Relaxed structures from a DFT study of CH2CHC adsorbed on Ru(10-11)

They can include metastable forms and reference structures, such as a clean host or a free molecule. Learned potentials proposed many of the starting structures, and made any amorphous part.

A slab (C3H3Ru56), relaxed in rev-vdW-DF2 with the first 28 atoms held:
62
Lattice="9.7555 0 0 -4.8777 9.4871 0 0 0 22.5" pbc="T T F"
Ru 3.493 0 6
Ru 8.371 1.355 6
Ru 3.493 2.711 6
Ru -1.385 4.066 6
Ru 3.493 5.421 6
Ru -1.385 6.777 6
Ru 3.493 8.132 6
Ru 0.866 0 6.343
Ru 5.743 1.355 6.343
Ru 0.866 2.711 6.343
Ru 5.744 4.066 6.343
Ru 0.866 5.421 6.343
Ru 5.744 6.777 6.343
Ru 0.866 8.132 6.343
Ru 7.241 0 8.058
Ru 2.363 1.355 8.058
Ru 7.241 2.711 8.058
Ru 2.363 4.066 8.058
Ru -2.515 5.421 8.058
Ru 2.363 6.777 8.058
Ru -2.515 8.132 8.058
Ru 4.614 0 8.401
Ru -0.264 1.355 8.401
Ru 4.614 2.711 8.401
Ru -0.264 4.066 8.401
Ru 4.614 5.421 8.401
Ru -0.264 6.777 8.401
Ru 4.614 8.132 8.401
Ru 1.231 0.012 10.134
Ru 6.108 4.063 10.123
Ru 1.21 5.43 10.141
Ru 1.223 8.128 10.138
Ru 6.083 1.355 10.15
Ru 1.212 2.723 10.155
Ru 6.122 6.783 10.173
Ru 3.464 1.366 10.494
Ru 8.342 2.708 10.492
Ru 3.474 4.071 10.49
Ru -1.409 5.424 10.49
Ru 3.47 6.772 10.452
Ru -1.408 8.151 10.467
Ru 3.475 9.483 10.489
Ru 0.125 1.376 12.148
Ru 4.997 2.702 12.14
Ru 0.105 6.784 12.139
Ru 0.119 9.482 12.146
Ru 0.135 4.092 12.15
Ru 4.986 5.411 12.152
Ru 4.998 8.141 12.17
Ru 2.348 0.038 12.431
Ru 7.208 1.345 12.42
Ru 2.332 2.716 12.428
Ru 7.213 4.023 12.413
Ru 2.361 5.423 12.5
Ru -2.509 6.768 12.532
Ru 2.33 8.146 12.467
C 3.768 6.807 13.313
C 4.787 7.294 14.205
C 6.034 6.495 14.336
H 5.871 5.446 14.645
H 4.587 8.106 14.917
H -2.954 6.955 14.989

A slab (C3H3Ru56), relaxed in rev-vdW-DF2 with the first 28 atoms held:
62
Lattice="9.7555 0 0 -4.8777 9.4871 0 0 0 22.5" pbc="T T F"
Ru 3.493 0 6
Ru 8.371 1.355 6
Ru 3.493 2.711 6
Ru -1.385 4.066 6
Ru 3.493 5.421 6
Ru -1.385 6.777 6
Ru 3.493 8.132 6
Ru 0.866 0 6.343
Ru 5.743 1.355 6.343
Ru 0.866 2.711 6.343
Ru 5.744 4.066 6.343
Ru 0.866 5.421 6.343
Ru 5.744 6.777 6.343
Ru 0.866 8.132 6.343
Ru 7.241 0 8.058
Ru 2.363 1.355 8.058
Ru 7.241 2.711 8.058
Ru 2.363 4.066 8.058
Ru -2.515 5.421 8.058
Ru 2.363 6.777 8.058
Ru -2.515 8.132 8.058
Ru 4.614 0 8.401
Ru -0.264 1.355 8.401
Ru 4.614 2.711 8.401
Ru -0.264 4.066 8.401
Ru 4.614 5.421 8.401
Ru -0.264 6.777 8.401
Ru 4.614 8.132 8.401
Ru 6.091 1.363 10.14
Ru 6.101 4.064 10.145
Ru 6.088 6.781 10.149
Ru -3.642 9.484 10.116
Ru 1.231 2.71 10.158
Ru 1.218 5.43 10.155
Ru 1.214 8.144 10.158
Ru 8.343 0.007 10.48
Ru 3.47 1.359 10.494
Ru -1.403 2.728 10.461
Ru 3.461 4.075 10.485
Ru -1.407 5.42 10.488
Ru 3.46 6.778 10.495
Ru -1.408 8.134 10.489
Ru 5 2.709 12.14
Ru 5.014 5.419 12.142
Ru 0.125 6.812 12.139
Ru 5.006 8.129 12.131
Ru 5.018 0.022 12.154
Ru 0.107 1.329 12.164
Ru 0.15 4.093 12.23
Ru 2.318 0 12.417
Ru 7.21 4.094 12.445
Ru 2.378 5.484 12.438
Ru -2.547 6.785 12.419
Ru 2.339 8.147 12.428
Ru 7.233 1.348 12.508
Ru 2.386 2.7 12.473
C -1.075 2.57 13.336
C 0.953 3.688 14.237
C -0.497 3.498 14.255
H 1.541 2.73 14.374
H -1.107 4.127 14.916
H 1.347 4.495 14.866

A slab (C3H3Ru56), relaxed in rev-vdW-DF2 with the first 28 atoms held:
62
Lattice="9.7555 0 0 -4.8777 9.4871 0 0 0 22.5" pbc="T T F"
Ru 3.493 0 6
Ru 8.371 1.355 6
Ru 3.493 2.711 6
Ru -1.385 4.066 6
Ru 3.493 5.421 6
Ru -1.385 6.777 6
Ru 3.493 8.132 6
Ru 0.866 0 6.343
Ru 5.743 1.355 6.343
Ru 0.866 2.711 6.343
Ru 5.744 4.066 6.343
Ru 0.866 5.421 6.343
Ru 5.744 6.777 6.343
Ru 0.866 8.132 6.343
Ru 7.241 0 8.058
Ru 2.363 1.355 8.058
Ru 7.241 2.711 8.058
Ru 2.363 4.066 8.058
Ru -2.515 5.421 8.058
Ru 2.363 6.777 8.058
Ru -2.515 8.132 8.058
Ru 4.614 0 8.401
Ru -0.264 1.355 8.401
Ru 4.614 2.711 8.401
Ru -0.264 4.066 8.401
Ru 4.614 5.421 8.401
Ru -0.264 6.777 8.401
Ru 4.614 8.132 8.401
Ru 6.087 1.369 10.15
Ru 1.236 2.71 10.13
Ru 6.101 4.081 10.144
Ru 6.086 6.778 10.142
Ru 1.232 8.147 10.121
Ru 1.212 0.003 10.155
Ru 1.242 5.428 10.173
Ru 8.342 0.012 10.492
Ru 3.469 1.355 10.494
Ru -1.401 2.723 10.485
Ru 3.469 4.059 10.47
Ru -1.411 5.433 10.451
Ru 3.467 6.781 10.491
Ru -1.406 8.136 10.487
Ru 4.995 0.02 12.141
Ru 0.124 1.345 12.145
Ru 5 2.73 12.146
Ru 4.981 5.419 12.144
Ru 0.098 6.805 12.148
Ru 0.127 4.066 12.166
Ru 5.012 8.116 12.151
Ru 7.208 1.371 12.421
Ru 2.349 2.676 12.428
Ru 2.323 8.177 12.412
Ru -2.547 9.486 12.427
Ru 7.218 4.061 12.472
Ru 2.366 5.438 12.542
Ru -2.516 6.782 12.495
C -1.08 5.41 13.313
C -0.092 4.867 14.211
C 1.204 5.575 14.387
H 1.108 6.626 14.707
H -0.351 4.054 14.903
H 1.907 5.038 15.049

A slab (C3H3Ru56), relaxed in rev-vdW-DF2 with the first 28 atoms held:
62
Lattice="9.7555 0 0 -4.8777 9.4871 0 0 0 22.5" pbc="T T F"
Ru 3.493 0 6
Ru 8.371 1.355 6
Ru 3.493 2.711 6
Ru -1.385 4.066 6
Ru 3.493 5.421 6
Ru -1.385 6.777 6
Ru 3.493 8.132 6
Ru 0.866 0 6.343
Ru 5.743 1.355 6.343
Ru 0.866 2.711 6.343
Ru 5.744 4.066 6.343
Ru 0.866 5.421 6.343
Ru 5.744 6.777 6.343
Ru 0.866 8.132 6.343
Ru 7.241 0 8.058
Ru 2.363 1.355 8.058
Ru 7.241 2.711 8.058
Ru 2.363 4.066 8.058
Ru -2.515 5.421 8.058
Ru 2.363 6.777 8.058
Ru -2.515 8.132 8.058
Ru 4.614 0 8.401
Ru -0.264 1.355 8.401
Ru 4.614 2.711 8.401
Ru -0.264 4.066 8.401
Ru 4.614 5.421 8.401
Ru -0.264 6.777 8.401
Ru 4.614 8.132 8.401
Ru 6.105 1.352 10.14
Ru 1.232 2.718 10.128
Ru 6.105 6.785 10.146
Ru 1.232 0.012 10.164
Ru 6.093 4.072 10.153
Ru 1.216 5.432 10.154
Ru 1.233 8.137 10.156
Ru 8.35 0.004 10.465
Ru 3.479 1.367 10.479
Ru 8.356 2.704 10.49
Ru 3.468 4.079 10.488
Ru -1.405 5.419 10.482
Ru 3.474 6.775 10.488
Ru -1.391 8.134 10.478
Ru 5.008 0.009 12.13
Ru 4.993 2.713 12.148
Ru 0.123 4.072 12.141
Ru 5.007 5.422 12.142
Ru 0.114 6.78 12.147
Ru 0.132 1.327 12.229
Ru 5.031 8.141 12.159
Ru 2.395 0.003 12.438
Ru 2.318 2.707 12.424
Ru 7.209 4.081 12.422
Ru 2.331 5.399 12.425
Ru -2.531 6.777 12.425
Ru 7.228 1.44 12.463
Ru 2.38 8.085 12.558
C 8.58 0.172 13.352
C 3.491 8.704 14.397
H 4.342 8.139 14.804
C 2.158 8.333 14.753
H 1.4 9.112 14.857
H 2.016 7.452 15.383

A slab (C3H3Ru56), relaxed in rev-vdW-DF2 with the first 28 atoms held:
62
Lattice="9.7555 0 0 -4.8777 9.4871 0 0 0 22.5" pbc="T T F"
Ru 3.493 0 6
Ru 8.371 1.355 6
Ru 3.493 2.711 6
Ru -1.385 4.066 6
Ru 3.493 5.421 6
Ru -1.385 6.777 6
Ru 3.493 8.132 6
Ru 0.866 0 6.343
Ru 5.743 1.355 6.343
Ru 0.866 2.711 6.343
Ru 5.744 4.066 6.343
Ru 0.866 5.421 6.343
Ru 5.744 6.777 6.343
Ru 0.866 8.132 6.343
Ru 7.241 0 8.058
Ru 2.363 1.355 8.058
Ru 7.241 2.711 8.058
Ru 2.363 4.066 8.058
Ru -2.515 5.421 8.058
Ru 2.363 6.777 8.058
Ru -2.515 8.132 8.058
Ru 4.614 0 8.401
Ru -0.264 1.355 8.401
Ru 4.614 2.711 8.401
Ru -0.264 4.066 8.401
Ru 4.614 5.421 8.401
Ru -0.264 6.777 8.401
Ru 4.614 8.132 8.401
Ru 6.12 1.375 10.119
Ru 6.095 4.077 10.147
Ru 1.232 5.426 10.148
Ru 1.211 2.715 10.155
Ru 6.101 6.785 10.154
Ru 1.239 8.141 10.155
Ru -3.648 9.486 10.162
Ru 8.345 0.01 10.477
Ru 3.465 1.355 10.486
Ru -1.396 2.72 10.492
Ru 3.471 4.066 10.493
Ru -1.41 5.422 10.47
Ru 3.473 6.782 10.486
Ru -1.414 8.134 10.491
Ru 5.025 0.066 12.148
Ru 0.136 1.349 12.149
Ru 5.011 2.723 12.135
Ru 0.134 4.066 12.139
Ru 5.027 5.441 12.147
Ru 4.969 8.138 12.138
Ru 0.11 6.74 12.152
Ru 7.247 1.422 12.422
Ru 2.342 2.708 12.429
Ru 7.216 4.071 12.424
Ru 2.372 5.374 12.429
Ru -2.522 6.759 12.522
Ru 2.354 8.129 12.526
Ru -2.516 9.486 12.477
C 0.563 8.201 13.555
C -1.846 7.942 14.22
C -0.436 7.489 14.267
H -1.922 9.08 14.346
H -0.177 6.71 14.994
H -2.506 7.508 14.988
